Relaxed structures: Imma Zn2SnO4(010) [spinel (110)] on F-43m BAs(110)

1 cell of Zn2SnO4(010) on 3 of BAs(110), with [100] along [1-1-2]; the film is strained by −2.2% and −4.4% in the plane and +2.9% along its normal. The learned potential PET-MAD placed the film on the substrate, for up to three pairs of terminations. DFT then relaxed up to 6 Å on each side of the interface, with the rest of the substrate held and the rest of the film rigid, and the same atoms of each slab alone.

The strained slab of Imma Zn2SnO4(010) [spinel (110)] alone (64 O, 16 Sn and 32 Zn atoms), relaxed in r2SCAN+rVV10:
112
Lattice="3.3803 4.7805 0 -6.7606 4.7805 0 0 0 38.4" pbc="T T F"
O 0.171 2.969 7.143
O 2.071 5.21 7.143
O -3.474 5.543 7.177
O -1.047 7.413 7.177
Sn 0.531 6.297 7.367
Sn -5.052 6.66 7.367
Zn -3.951 4.088 8.608
Zn -2.26 6.478 8.608
O -2.291 2.801 8.886
O -0.494 5.343 8.886
O -5.61 5.375 8.887
O -4.026 7.614 8.886
Zn -0.444 3.402 8.957
Zn 2.684 4.775 8.957
O -3.108 5.285 10.23
O -1.412 7.671 10.23
Sn -4.725 6.429 10.471
Sn 0.205 6.529 10.471
O 0.384 2.817 10.601
O 1.857 5.36 10.601
Zn -0.57 1.699 12.044
O -2.352 2.824 12.05
Zn 1.121 4.089 12.043
Zn -2.402 4.786 12.016
O -0.536 5.393 12.05
O -3.984 7.564 12.05
Zn -2.118 8.171 12.016
O -5.549 5.353 12.05
O 0.328 2.859 13.527
O 1.913 5.319 13.527
Sn -4.796 6.479 13.643
Sn 0.275 6.479 13.642
O -3.157 5.319 13.757
O -1.362 7.639 13.757
O -2.32 2.799 15.247
Zn -0.444 3.396 15.246
Zn -3.951 4.09 15.247
Zn 2.683 4.781 15.247
O -5.582 5.377 15.247
O -0.501 5.372 15.247
Zn -2.261 6.48 15.247
O -4.02 7.585 15.246
O -3.157 5.319 16.736
O -1.362 7.639 16.735
Sn -4.795 6.479 16.851
Sn 0.275 6.479 16.851
O 0.328 2.859 16.966
O 1.913 5.319 16.966
Zn -0.57 1.699 18.455
O -2.33 2.805 18.455
Zn 1.12 4.09 18.456
Zn -2.387 4.781 18.455
O -5.571 5.372 18.455
O -0.512 5.377 18.455
O -4.01 7.579 18.456
Zn -2.134 8.177 18.455
O 0.328 2.859 19.944
O 1.913 5.319 19.945
Sn -4.796 6.479 20.06
Sn 0.275 6.479 20.059
O -3.157 5.319 20.174
O -1.362 7.639 20.175
O -2.32 2.799 21.664
Zn -0.444 3.396 21.664
Zn -3.951 4.09 21.664
Zn 2.683 4.781 21.664
O -5.582 5.377 21.664
O -0.501 5.372 21.664
Zn -2.261 6.48 21.664
O -4.02 7.585 21.664
O -3.157 5.319 23.153
O -1.362 7.639 23.152
Sn -4.795 6.479 23.268
Sn 0.275 6.479 23.269
O 0.328 2.859 23.383
O 1.913 5.319 23.383
Zn -0.57 1.699 24.872
O -2.33 2.805 24.872
Zn 1.12 4.09 24.873
Zn -2.387 4.781 24.872
O -5.571 5.372 24.872
O -0.512 5.377 24.872
O -4.01 7.579 24.873
Zn -2.134 8.177 24.872
O 0.328 2.859 26.361
O 1.913 5.319 26.362
Sn -4.796 6.479 26.477
Sn 0.275 6.479 26.476
O -3.155 5.315 26.568
O -1.367 7.639 26.569
Zn -0.483 3.428 28.018
Zn -3.951 4.089 28.033
Zn 2.722 4.746 28.017
Zn -2.26 6.478 28.033
O -2.349 2.806 28.084
O -5.554 5.369 28.083
O -0.517 5.394 28.084
O -4.002 7.562 28.084
O -3.155 5.318 29.544
O -1.366 7.636 29.544
O 0.318 2.863 29.686
O 1.921 5.314 29.685
Sn -4.787 6.473 29.757
Sn 0.267 6.484 29.758
Zn -2.039 4.528 30.826
Zn -2.482 8.428 30.825
Zn -0.57 1.698 31.081
Zn 1.121 4.09 31.082
O -2.166 2.721 31.258
O -0.379 5.251 31.254
O -5.735 5.454 31.255
O -4.143 7.705 31.255

The interface (42 As, 42 B, 64 O, 16 Sn and 32 Zn atoms), relaxed in r2SCAN+rVV10:
196
Lattice="3.3803 4.7805 0 -6.7606 4.7805 0 0 0 61.44" pbc="T T F"
As -0.003 1.116 6.71
As -3.384 5.897 6.71
As -0.003 5.897 6.71
B -1.693 2.119 7.237
B -5.073 6.899 7.237
B -1.693 6.899 7.237
B -3.381 4.776 8.536
B -0.001 4.776 8.536
B -3.381 9.556 8.536
As -5.071 3.611 8.551
As -1.69 3.611 8.551
As 1.69 3.611 8.551
As 0.003 1.188 10.237
As -3.378 5.969 10.237
As 0.003 5.969 10.237
B -1.688 2.383 10.254
B -5.068 7.164 10.254
B -1.688 7.164 10.254
B 0 0 11.929
As -5.07 3.585 11.929
As -1.69 3.585 11.929
As 1.69 3.585 11.929
B -3.38 4.78 11.929
B 0 4.78 11.929
As 0 1.195 13.62
B -1.69 2.39 13.62
B 1.69 2.39 13.62
As -3.38 5.976 13.62
As 0 5.976 13.62
B -1.69 7.171 13.62
B 0 0 15.31
As -5.07 3.585 15.31
As -1.69 3.585 15.31
As 1.69 3.585 15.31
B -3.38 4.78 15.31
B 0 4.78 15.31
As 0 1.195 17
B -1.69 2.39 17
B 1.69 2.39 17
As -3.38 5.976 17
As 0 5.976 17
B -1.69 7.171 17
B 0 0 18.69
As -5.07 3.585 18.69
As -1.69 3.585 18.69
As 1.69 3.585 18.69
B -3.38 4.78 18.69
B 0 4.78 18.69
As 0 1.195 20.38
B -1.69 2.39 20.38
B 1.69 2.39 20.38
As -3.38 5.976 20.38
As 0 5.976 20.38
B -1.69 7.171 20.38
B 0 0 22.07
As -5.07 3.585 22.07
As -1.69 3.585 22.07
As 1.69 3.585 22.07
B -3.38 4.78 22.07
B 0 4.78 22.07
As 0 1.195 23.76
B -1.69 2.39 23.76
B 1.69 2.39 23.76
As -3.38 5.976 23.76
As 0 5.976 23.76
B -1.69 7.171 23.76
As -1.686 3.591 25.426
As 1.68 3.588 25.403
B 3.366 4.777 25.448
As -5.07 3.59 25.474
B -3.369 4.775 25.468
B -0.002 4.785 25.459
B -5.087 7.143 27.014
As -0.021 1.204 27.121
B -1.698 2.416 27.093
As -3.398 5.994 27.156
As 0.032 5.964 27.187
B -1.674 7.125 27.182
As 1.72 3.473 28.672
As -1.716 3.631 28.746
As -5.096 3.701 28.729
B 3.317 4.745 28.762
B 0.109 4.733 28.923
B -3.405 4.826 28.919
O 0.26 5.39 30.221
O -3.456 5.397 30.305
O -1.681 7.811 30.489
Zn -1.98 2.3 30.631
Zn -5.008 6.82 30.566
Zn -0.163 0.131 30.792
Zn -1.614 5.919 30.822
O -0.148 2.538 31.185
O -4.317 8.141 32.005
Sn -4.262 4.149 32.119
Sn 0.546 4.062 32.213
O -5.699 5.449 32.188
O -2.733 2.951 32.329
O -1.016 5.292 32.515
Zn -0.025 1.11 33.811
O -3.539 5.311 33.784
O 1.482 5.275 33.75
Zn -3.616 7.297 33.761
O -1.743 7.9 33.763
O -0.056 3.059 33.936
Zn -0.148 6.565 33.872
Zn -1.831 4.151 33.95
O -2.747 3.03 35.324
O -0.889 5.349 35.346
Sn -4.366 4.229 35.395
Sn 0.768 4.21 35.427
O -5.991 5.377 35.531
O -4.357 7.829 35.509
Zn -1.92 2.517 37.018
O -0.045 3.113 37.019
O -3.543 5.315 37.019
O 1.518 5.321 37.018
Zn -1.667 5.912 37.018
Zn -5.174 6.606 37.019
O -1.724 7.889 37.019
Zn -3.484 8.996 37.019
O -5.966 5.375 38.507
O -4.38 7.835 38.508
Sn -4.329 4.215 38.623
Sn 0.742 4.215 38.623
O -2.69 3.055 38.738
O -0.895 5.375 38.738
Zn 0.023 1.132 40.227
O -0.033 3.108 40.227
Zn -1.794 4.216 40.227
O -3.553 5.321 40.227
O 1.528 5.315 40.227
Zn -0.104 6.606 40.228
Zn -3.611 7.298 40.227
O -1.735 7.894 40.227
O -2.69 3.055 41.716
O -0.896 5.375 41.716
Sn -4.328 4.215 41.831
Sn 0.742 4.215 41.832
O -5.965 5.375 41.946
O -4.38 7.835 41.946
Zn -1.92 2.517 43.436
O -0.045 3.113 43.436
O -3.543 5.315 43.436
O 1.518 5.321 43.435
Zn -1.667 5.912 43.435
Zn -5.174 6.606 43.436
O -1.724 7.889 43.436
Zn -3.484 8.996 43.436
O -5.966 5.375 44.924
O -4.38 7.835 44.925
Sn -4.329 4.215 45.04
Sn 0.742 4.215 45.04
O -2.69 3.055 45.155
O -0.895 5.375 45.155
Zn 0.023 1.132 46.644
O -0.033 3.108 46.644
Zn -1.794 4.216 46.644
O -3.553 5.321 46.644
O 1.528 5.315 46.645
Zn -0.104 6.606 46.645
Zn -3.611 7.298 46.644
O -1.735 7.894 46.644
O -2.69 3.055 48.134
O -0.896 5.375 48.133
Sn -4.328 4.215 48.248
Sn 0.742 4.215 48.249
O -5.965 5.375 48.364
O -4.38 7.835 48.364
O -0.069 3.128 49.838
O -3.519 5.301 49.839
O 1.497 5.341 49.838
Zn -5.173 6.606 49.849
O -1.704 7.87 49.838
Zn -3.483 8.996 49.849
Zn -1.94 2.524 49.879
Zn -1.649 5.905 49.879
O -5.913 5.335 51.291
O -4.433 7.873 51.292
Sn -4.261 4.167 51.424
Sn 0.675 4.263 51.423
O -2.644 3.02 51.655
O -0.944 5.406 51.655
Zn 0.024 1.135 52.944
Zn -3.612 7.291 52.945
O -0.034 3.077 53.003
O 1.554 5.325 53.003
O -3.551 5.351 53.003
O -1.763 7.884 53.002
Zn -1.794 4.213 53.28
Zn -0.106 6.604 53.281
Sn 0.994 4.036 54.524
Sn -4.582 4.393 54.524
O -3.003 3.274 54.7
O -0.587 5.151 54.701
O -6.119 5.487 54.747
O -4.223 7.731 54.75

The strained slab of Imma Zn2SnO4(010) [spinel (110)] alone (64 O, 16 Sn and 32 Zn atoms), relaxed in r2SCAN+rVV10:
112
Lattice="3.3803 4.7805 0 -6.7606 4.7805 0 0 0 38.4" pbc="T T F"
O 0.079 2.978 7.145
O 1.669 5.226 7.145
O -3.692 5.432 7.145
O -1.902 7.964 7.145
Zn -5.187 6.595 7.329
Zn -3.497 8.986 7.329
Zn -1.581 2.253 7.574
Zn -2.032 6.157 7.574
Sn -4.332 4.198 8.639
Sn 0.719 4.212 8.639
O -5.987 5.368 8.722
O -4.387 7.822 8.723
O -2.704 3.047 8.851
O -0.909 5.363 8.85
O -0.062 3.121 10.311
O -3.551 5.288 10.311
O 1.487 5.312 10.311
O -1.719 7.879 10.311
Zn -0.031 1.157 10.393
Zn -1.806 4.205 10.364
Zn -0.116 6.595 10.364
Zn -3.582 7.253 10.393
O -2.703 3.047 11.822
O -0.91 5.363 11.823
Sn -4.344 4.206 11.915
Sn 0.731 4.204 11.914
O -5.978 5.363 12.057
O -4.394 7.828 12.057
Zn -1.933 2.508 13.526
O -0.058 3.103 13.526
O -3.556 5.306 13.527
O 1.505 5.312 13.526
Zn -1.68 5.903 13.526
Zn -5.187 6.596 13.527
O -1.736 7.879 13.526
Zn -3.497 8.986 13.527
O -5.979 5.366 15.015
O -4.393 7.826 15.016
Sn -4.341 4.205 15.131
Sn 0.729 4.205 15.13
O -2.703 3.045 15.246
O -0.907 5.365 15.246
Zn 0.01 1.122 16.735
O -0.046 3.099 16.735
Zn -1.806 4.206 16.735
O -3.565 5.312 16.735
O 1.515 5.306 16.735
Zn -0.116 6.596 16.735
Zn -3.623 7.288 16.735
O -1.748 7.884 16.735
O -2.703 3.045 18.224
O -0.908 5.366 18.224
Sn -4.341 4.205 18.339
Sn 0.729 4.205 18.34
O -5.978 5.365 18.454
O -4.393 7.826 18.454
Zn -1.933 2.508 19.944
O -0.058 3.103 19.944
O -3.556 5.306 19.944
O 1.505 5.312 19.943
Zn -1.68 5.903 19.943
Zn -5.187 6.596 19.944
O -1.736 7.879 19.944
Zn -3.497 8.986 19.944
O -5.979 5.366 21.432
O -4.393 7.826 21.433
Sn -4.341 4.205 21.548
Sn 0.729 4.205 21.548
O -2.703 3.045 21.663
O -0.907 5.365 21.663
Zn 0.01 1.122 23.152
O -0.046 3.099 23.152
Zn -1.806 4.206 23.152
O -3.565 5.312 23.152
O 1.515 5.306 23.153
Zn -0.116 6.596 23.153
Zn -3.623 7.288 23.152
O -1.748 7.884 23.152
O -2.703 3.045 24.641
O -0.908 5.366 24.641
Sn -4.341 4.205 24.756
Sn 0.729 4.205 24.757
O -5.978 5.365 24.872
O -4.393 7.826 24.871
O -0.082 3.119 26.346
O -3.532 5.291 26.347
O 1.484 5.331 26.346
O -1.716 7.86 26.346
Zn -1.952 2.515 26.387
Zn -1.661 5.895 26.386
Zn -5.186 6.597 26.357
Zn -3.496 8.987 26.357
O -5.926 5.325 27.799
O -4.446 7.864 27.8
Sn -4.273 4.158 27.932
Sn 0.662 4.253 27.931
O -2.657 3.01 28.163
O -0.957 5.396 28.163
Zn 0.011 1.126 29.451
O -0.047 3.068 29.511
O -3.563 5.342 29.511
O 1.541 5.316 29.511
Zn -3.625 7.282 29.453
O -1.776 7.874 29.51
Zn -1.806 4.203 29.788
Zn -0.119 6.595 29.788
Sn 0.981 4.026 31.032
Sn -4.595 4.384 31.032
O -3.015 3.265 31.208
O -0.6 5.141 31.209
O -6.131 5.477 31.255
O -4.235 7.721 31.258
